Relaxed structures: MgI2 on HfSSe

In the stack, the two sheets are strained by up to about 3% to share a cell.

The stack (Hf4I6Mg3S4Se4), relaxed in r2SCAN+rVV10:
21
Lattice="7.2891 0 0 -3.6445 6.3125 0 0 0 24.041" pbc="T T F"
S 0.001 2.106 6.979
S 3.646 2.105 6.981
S -1.821 5.261 6.98
S 1.822 5.262 6.98
Hf 0 0.002 8.388
Hf 3.645 0.001 8.388
Hf -1.82 3.156 8.387
Hf 1.823 3.158 8.387
Se 1.82 1.057 10.009
Se 5.465 1.05 10.013
Se 0.002 4.21 10.018
Se 3.65 4.209 10.003
I 2.744 0.165 13.702
I -0.902 2.278 13.702
I 2.733 4.38 13.711
Mg 0.313 0.171 15.367
Mg 3.939 2.255 15.366
Mg 0.309 4.381 15.367
I 5.171 0.172 17.029
I 1.525 2.274 17.028
I -2.12 4.378 17.026
